Relaxed structures from a DFT study of Mo(CH3C(CH2)(CH3)N)((CH3)3CN) adsorbed on Mo(110)

They can include metastable forms and reference structures, such as a clean host or a free molecule. Learned potentials proposed many of the starting structures, and made any amorphous part.

A slab (C8H17Mo101N2), relaxed in rev-vdW-DF2 with the first 50 atoms held:
128
Lattice="13.6343 0 0 -4.5448 12.8545 0 0 0 25" pbc="T T F"
Mo 0 0 6
Mo 2.727 0 6
Mo 5.454 0 6
Mo 8.181 0 6
Mo 10.907 0 6
Mo -0.909 2.571 6
Mo 1.818 2.571 6
Mo 4.545 2.571 6
Mo 7.272 2.571 6
Mo 9.998 2.571 6
Mo -1.818 5.142 6
Mo 0.909 5.142 6
Mo 3.636 5.142 6
Mo 6.363 5.142 6
Mo 9.089 5.142 6
Mo -2.727 7.713 6
Mo 0 7.713 6
Mo 2.727 7.713 6
Mo 5.454 7.713 6
Mo 8.181 7.713 6
Mo -3.636 10.284 6
Mo -0.909 10.284 6
Mo 1.818 10.284 6
Mo 4.545 10.284 6
Mo 7.272 10.284 6
Mo 0.909 1.286 8.226
Mo 3.636 1.286 8.226
Mo 6.363 1.286 8.226
Mo 9.089 1.286 8.226
Mo 11.816 1.286 8.226
Mo 0 3.856 8.226
Mo 2.727 3.856 8.226
Mo 5.454 3.856 8.226
Mo 8.181 3.856 8.226
Mo 10.907 3.856 8.226
Mo -0.909 6.427 8.226
Mo 1.818 6.427 8.226
Mo 4.545 6.427 8.226
Mo 7.272 6.427 8.226
Mo 9.999 6.427 8.226
Mo -1.818 8.998 8.226
Mo 0.909 8.998 8.226
Mo 3.636 8.998 8.226
Mo 6.363 8.998 8.226
Mo 9.089 8.998 8.226
Mo -2.727 11.569 8.226
Mo 0 11.569 8.226
Mo 2.727 11.569 8.226
Mo 5.454 11.569 8.226
Mo 8.181 11.569 8.226
Mo 0.903 5.124 10.438
Mo 9.096 5.121 10.427
Mo 11.794 5.125 10.437
Mo -0.898 10.295 10.437
Mo 1.836 10.3 10.43
Mo 7.263 10.286 10.449
Mo 2.723 0 10.455
Mo 5.449 0.006 10.456
Mo 8.182 0.004 10.46
Mo 1.824 2.571 10.453
Mo 4.548 2.57 10.459
Mo 7.272 2.566 10.458
Mo 9.997 2.56 10.459
Mo 12.728 2.558 10.461
Mo 3.638 5.137 10.456
Mo 6.368 5.139 10.451
Mo -2.722 7.709 10.488
Mo 0.011 7.722 10.466
Mo 2.735 7.712 10.479
Mo 5.454 7.718 10.458
Mo 8.193 7.709 10.464
Mo -3.626 10.279 10.472
Mo 4.543 10.283 10.453
Mo 6.357 12.852 10.461
Mo 9.086 12.85 10.455
Mo 0.916 1.288 12.602
Mo 3.644 1.29 12.595
Mo 6.373 1.297 12.601
Mo 9.095 1.3 12.599
Mo 11.814 1.28 12.596
Mo 0.045 3.823 12.596
Mo 2.748 3.872 12.609
Mo 5.479 3.859 12.599
Mo 8.217 3.872 12.587
Mo 10.93 3.892 12.578
Mo -0.84 6.38 12.641
Mo 7.314 6.409 12.564
Mo 6.358 8.982 12.601
Mo 0.875 9.081 12.641
Mo -2.739 11.574 12.59
Mo -0.038 11.565 12.588
Mo 2.724 11.571 12.557
Mo 5.431 11.554 12.582
Mo 8.175 11.58 12.593
Mo 1.883 6.371 12.671
Mo 4.659 6.404 12.651
Mo 10.036 6.468 12.678
Mo 3.61 8.92 12.68
Mo 9.02 9.052 12.652
Mo -1.843 8.974 12.758
N 10.278 8.117 14.001
N 2.024 7.951 14.075
Mo 0.005 7.633 14.512
C 4.381 7.874 14.571
H 4.707 6.788 14.694
H 5.164 8.43 15.116
C 2.986 8.017 15.236
H 3.124 10.198 15.33
H -1.687 6.766 15.441
C 10.222 8.065 15.482
H 9.512 5.997 15.584
H 8.219 7.223 15.552
H 2.753 5.89 15.672
H 8.818 9.716 15.69
H -3.107 10.213 15.711
C 9.222 6.997 15.948
H -1.35 8.593 15.873
C -2.012 7.695 16.002
C 2.855 9.35 15.981
C 9.823 9.435 16.046
C 2.675 6.858 16.192
H 1.82 9.505 16.327
H 1.649 6.947 16.605
H 3.522 9.359 16.857
H 3.371 6.866 17.044
H 9.168 6.969 17.047
H -1.998 7.433 17.07
H 9.81 9.412 17.147

A slab (C8H17Mo101N2), relaxed in rev-vdW-DF2 with the first 50 atoms held:
128
Lattice="13.6343 0 0 -4.5448 12.8545 0 0 0 25" pbc="T T F"
Mo 0 0 6
Mo 2.727 0 6
Mo 5.454 0 6
Mo 8.181 0 6
Mo 10.907 0 6
Mo -0.909 2.571 6
Mo 1.818 2.571 6
Mo 4.545 2.571 6
Mo 7.272 2.571 6
Mo 9.998 2.571 6
Mo -1.818 5.142 6
Mo 0.909 5.142 6
Mo 3.636 5.142 6
Mo 6.363 5.142 6
Mo 9.089 5.142 6
Mo -2.727 7.713 6
Mo 0 7.713 6
Mo 2.727 7.713 6
Mo 5.454 7.713 6
Mo 8.181 7.713 6
Mo -3.636 10.284 6
Mo -0.909 10.284 6
Mo 1.818 10.284 6
Mo 4.545 10.284 6
Mo 7.272 10.284 6
Mo 0.909 1.286 8.226
Mo 3.636 1.286 8.226
Mo 6.363 1.286 8.226
Mo 9.089 1.286 8.226
Mo 11.816 1.286 8.226
Mo 0 3.856 8.226
Mo 2.727 3.856 8.226
Mo 5.454 3.856 8.226
Mo 8.181 3.856 8.226
Mo 10.907 3.856 8.226
Mo -0.909 6.427 8.226
Mo 1.818 6.427 8.226
Mo 4.545 6.427 8.226
Mo 7.272 6.427 8.226
Mo 9.999 6.427 8.226
Mo -1.818 8.998 8.226
Mo 0.909 8.998 8.226
Mo 3.636 8.998 8.226
Mo 6.363 8.998 8.226
Mo 9.089 8.998 8.226
Mo -2.727 11.569 8.226
Mo 0 11.569 8.226
Mo 2.727 11.569 8.226
Mo 5.454 11.569 8.226
Mo 8.181 11.569 8.226
Mo 7.296 2.573 10.432
Mo 12.713 2.554 10.441
Mo 3.641 5.17 10.423
Mo -0.911 10.27 10.426
Mo 9.076 12.842 10.428
Mo 5.449 0.001 10.48
Mo 8.174 0.004 10.472
Mo 1.806 2.588 10.452
Mo 4.566 2.576 10.453
Mo 10.003 2.574 10.457
Mo -1.814 5.136 10.466
Mo 0.906 5.148 10.487
Mo 6.373 5.139 10.455
Mo 9.094 5.145 10.458
Mo 0.004 7.709 10.466
Mo 2.724 7.712 10.455
Mo 5.458 7.718 10.457
Mo 8.181 7.713 10.46
Mo 10.903 7.706 10.452
Mo -3.636 10.285 10.451
Mo 1.803 10.282 10.477
Mo 4.54 10.278 10.459
Mo 7.268 10.278 10.458
Mo -1.823 12.847 10.458
Mo 6.351 12.85 10.459
Mo 0.915 1.29 12.649
Mo 9.068 1.288 12.605
Mo 11.801 1.296 12.588
Mo 8.179 3.836 12.586
Mo 2.819 3.878 12.638
Mo 5.492 3.854 12.569
Mo 10.926 3.866 12.605
Mo 4.541 6.437 12.561
Mo 7.287 6.432 12.597
Mo 10.003 6.441 12.605
Mo -1.825 9.05 12.572
Mo 0.898 9.021 12.588
Mo 3.637 8.96 12.59
Mo 6.378 8.995 12.605
Mo 9.086 9.002 12.596
Mo 2.808 11.515 12.597
Mo -2.72 11.563 12.587
Mo 5.462 11.552 12.604
Mo 8.182 11.597 12.572
Mo 3.615 1.324 12.669
Mo 6.359 1.252 12.684
Mo -0.059 3.859 12.682
Mo 1.752 6.372 12.703
Mo -0.954 6.527 12.657
Mo 0 11.601 12.676
N 4.917 0.375 13.994
N 1.358 4.489 14.115
Mo 1.93 2.514 14.509
C 0.498 6.692 14.592
H -0.637 6.662 14.706
H 0.772 7.611 15.138
C 1.07 5.417 15.264
H 2.694 0.643 15.422
H 3.088 6.246 15.401
C 4.861 0.366 15.481
H -0.869 4.49 15.647
H -0.618 11.248 15.604
H 6.144 2.121 15.677
H 3.719 2.197 15.714
H 1.164 11.23 15.671
H 7.007 0.564 15.764
C 3.581 1.108 15.937
C 2.352 5.736 16.042
C 0.266 11.778 15.998
C 6.084 1.088 16.059
C 0.054 4.74 16.194
H 2.816 4.813 16.428
H 0.464 3.804 16.62
H 2.12 6.39 16.896
H 3.415 1.01 17.021
H -0.197 5.407 17.033
H 0.227 11.757 17.099
H 6.039 1.121 17.159

A slab (C8H17Mo101N2), relaxed in rev-vdW-DF2 with the first 50 atoms held:
128
Lattice="13.6343 0 0 -4.5448 12.8545 0 0 0 25" pbc="T T F"
Mo 0 0 6
Mo 2.727 0 6
Mo 5.454 0 6
Mo 8.181 0 6
Mo 10.907 0 6
Mo -0.909 2.571 6
Mo 1.818 2.571 6
Mo 4.545 2.571 6
Mo 7.272 2.571 6
Mo 9.998 2.571 6
Mo -1.818 5.142 6
Mo 0.909 5.142 6
Mo 3.636 5.142 6
Mo 6.363 5.142 6
Mo 9.089 5.142 6
Mo -2.727 7.713 6
Mo 0 7.713 6
Mo 2.727 7.713 6
Mo 5.454 7.713 6
Mo 8.181 7.713 6
Mo -3.636 10.284 6
Mo -0.909 10.284 6
Mo 1.818 10.284 6
Mo 4.545 10.284 6
Mo 7.272 10.284 6
Mo 0.909 1.286 8.226
Mo 3.636 1.286 8.226
Mo 6.363 1.286 8.226
Mo 9.089 1.286 8.226
Mo 11.816 1.286 8.226
Mo 0 3.856 8.226
Mo 2.727 3.856 8.226
Mo 5.454 3.856 8.226
Mo 8.181 3.856 8.226
Mo 10.907 3.856 8.226
Mo -0.909 6.427 8.226
Mo 1.818 6.427 8.226
Mo 4.545 6.427 8.226
Mo 7.272 6.427 8.226
Mo 9.999 6.427 8.226
Mo -1.818 8.998 8.226
Mo 0.909 8.998 8.226
Mo 3.636 8.998 8.226
Mo 6.363 8.998 8.226
Mo 9.089 8.998 8.226
Mo -2.727 11.569 8.226
Mo 0 11.569 8.226
Mo 2.727 11.569 8.226
Mo 5.454 11.569 8.226
Mo 8.181 11.569 8.226
Mo 8.2 0.036 10.416
Mo 1.818 2.569 10.45
Mo 0.903 5.122 10.43
Mo -0.016 7.675 10.424
Mo -0.911 10.258 10.443
Mo 4.553 10.306 10.435
Mo 5.461 -0.001 10.476
Mo 10.926 0.002 10.454
Mo -0.908 2.569 10.456
Mo 4.549 2.57 10.462
Mo 7.27 2.578 10.451
Mo 10.006 2.579 10.455
Mo 3.63 5.15 10.464
Mo 6.356 5.142 10.459
Mo 9.082 5.14 10.459
Mo 11.806 5.131 10.455
Mo 2.707 7.718 10.476
Mo 5.436 7.721 10.473
Mo 8.172 7.714 10.457
Mo 10.889 7.71 10.456
Mo -3.636 10.29 10.454
Mo 1.818 10.282 10.475
Mo 7.274 10.28 10.452
Mo -1.806 12.842 10.465
Mo -4.538 12.853 10.458
Mo 0.918 1.295 12.595
Mo 9.118 1.305 12.556
Mo 11.836 1.3 12.604
Mo 3.577 1.382 12.631
Mo 5.447 3.838 12.622
Mo 8.179 3.836 12.583
Mo 0.009 3.875 12.592
Mo 2.681 3.922 12.585
Mo 10.918 3.856 12.597
Mo -0.939 6.42 12.555
Mo 4.626 6.373 12.615
Mo 7.279 6.431 12.6
Mo 9.979 6.42 12.602
Mo -1.864 9.015 12.592
Mo 6.344 8.991 12.603
Mo 9.079 9.002 12.602
Mo -2.703 11.588 12.604
Mo 5.495 11.556 12.591
Mo 8.19 11.571 12.596
Mo 2.859 11.675 12.61
Mo 6.305 1.276 12.679
Mo 1.853 6.453 12.669
Mo 0.778 8.893 12.658
Mo 3.614 8.977 12.719
Mo 0.025 11.583 12.696
N 1.428 12.34 14.135
N 2.202 8.072 14.152
Mo 1.854 10.26 14.335
C 5.072 1.714 14.537
H 3.939 1.618 14.654
H 5.288 2.653 15.082
H 3.739 6.014 15.121
C 5.696 0.47 15.238
H 7.695 1.358 15.311
H 1.216 5.773 15.397
H 4.533 7.579 15.502
C 2.352 7.623 15.592
H -0.758 12.379 15.701
C 3.697 6.912 15.769
H 0.227 7.198 15.803
C 6.99 0.829 15.974
C 1.194 6.704 15.988
H 3.125 9.598 16.196
C 0.159 12.694 16.224
H 2.944 12.77 16.337
C 2.336 8.866 16.499
H 1.331 9.342 16.518
H 0.604 11.809 16.713
H 6.772 1.478 16.835
H 3.833 6.575 16.809
H 4.436 0.563 17.009
H 1.26 6.437 17.055
H 2.565 8.615 17.546

A slab (C8H17Mo101N2), relaxed in rev-vdW-DF2 with the first 50 atoms held:
128
Lattice="13.6343 0 0 -4.5448 12.8545 0 0 0 25" pbc="T T F"
Mo 0 0 6
Mo 2.727 0 6
Mo 5.454 0 6
Mo 8.181 0 6
Mo 10.907 0 6
Mo -0.909 2.571 6
Mo 1.818 2.571 6
Mo 4.545 2.571 6
Mo 7.272 2.571 6
Mo 9.998 2.571 6
Mo -1.818 5.142 6
Mo 0.909 5.142 6
Mo 3.636 5.142 6
Mo 6.363 5.142 6
Mo 9.089 5.142 6
Mo -2.727 7.713 6
Mo 0 7.713 6
Mo 2.727 7.713 6
Mo 5.454 7.713 6
Mo 8.181 7.713 6
Mo -3.636 10.284 6
Mo -0.909 10.284 6
Mo 1.818 10.284 6
Mo 4.545 10.284 6
Mo 7.272 10.284 6
Mo 0.909 1.286 8.226
Mo 3.636 1.286 8.226
Mo 6.363 1.286 8.226
Mo 9.089 1.286 8.226
Mo 11.816 1.286 8.226
Mo 0 3.856 8.226
Mo 2.727 3.856 8.226
Mo 5.454 3.856 8.226
Mo 8.181 3.856 8.226
Mo 10.907 3.856 8.226
Mo -0.909 6.427 8.226
Mo 1.818 6.427 8.226
Mo 4.545 6.427 8.226
Mo 7.272 6.427 8.226
Mo 9.999 6.427 8.226
Mo -1.818 8.998 8.226
Mo 0.909 8.998 8.226
Mo 3.636 8.998 8.226
Mo 6.363 8.998 8.226
Mo 9.089 8.998 8.226
Mo -2.727 11.569 8.226
Mo 0 11.569 8.226
Mo 2.727 11.569 8.226
Mo 5.454 11.569 8.226
Mo 8.181 11.569 8.226
Mo 2.721 0.006 10.433
Mo 10.93 0.013 10.444
Mo -0.006 7.699 10.434
Mo 2.69 7.673 10.402
Mo 5.461 7.703 10.448
Mo -3.637 10.287 10.444
Mo 0.002 0.002 10.457
Mo 8.199 -0.001 10.453
Mo -0.912 2.577 10.46
Mo 1.813 2.57 10.458
Mo 4.546 2.568 10.452
Mo 7.271 2.566 10.459
Mo 9.992 2.575 10.455
Mo 0.9 5.126 10.457
Mo 3.646 5.128 10.457
Mo 6.37 5.14 10.453
Mo 9.089 5.145 10.46
Mo 11.812 5.141 10.459
Mo -2.72 7.712 10.45
Mo 8.169 7.723 10.466
Mo -0.898 10.276 10.465
Mo 1.819 10.268 10.49
Mo 4.561 10.306 10.467
Mo 7.267 10.291 10.487
Mo 0.922 12.848 10.476
Mo 3.638 8.853 12.534
Mo 0.923 1.308 12.583
Mo 3.638 1.304 12.588
Mo 6.358 1.308 12.597
Mo 9.068 1.266 12.588
Mo 11.804 1.318 12.557
Mo -0.002 3.868 12.599
Mo 2.729 3.853 12.598
Mo 5.465 3.858 12.601
Mo 8.19 3.865 12.596
Mo 10.914 3.874 12.603
Mo -0.885 6.449 12.589
Mo 1.82 6.437 12.556
Mo 4.596 6.371 12.609
Mo 10.011 6.422 12.597
Mo 7.271 6.455 12.607
Mo -1.827 8.989 12.582
Mo 9.124 8.969 12.574
Mo -2.705 11.575 12.568
Mo -0.079 11.63 12.643
Mo 8.232 11.576 12.632
Mo 0.927 9.042 12.697
Mo 5.46 11.613 12.66
Mo 6.399 9.026 12.769
Mo 2.73 11.522 12.785
N 1.16 10.679 13.985
N 6.067 10.377 14.384
Mo 4.094 10.133 14.528
H 8.792 10.784 14.666
H 7.894 12.388 14.886
C 8.122 11.395 15.331
C 1.166 10.666 15.485
H 7.796 8.676 15.625
H 0.033 8.803 15.621
H -0.983 10.271 15.637
C 6.838 10.634 15.642
H 0.117 12.579 15.596
H 1.895 12.714 15.664
C -0.029 9.841 15.988
C 2.501 10.068 15.972
C 1.033 12.109 15.99
H 2.412 8.96 16.054
H 5.696 12.439 16.107
H 8.732 11.59 16.226
C 7.17 9.286 16.296
H 6.25 8.717 16.505
C 5.991 11.497 16.593
H 5.078 10.968 16.916
H 2.757 10.447 16.976
H -0.034 9.819 17.088
H 0.987 12.122 17.09
H 7.71 9.438 17.243
H 6.566 11.735 17.502
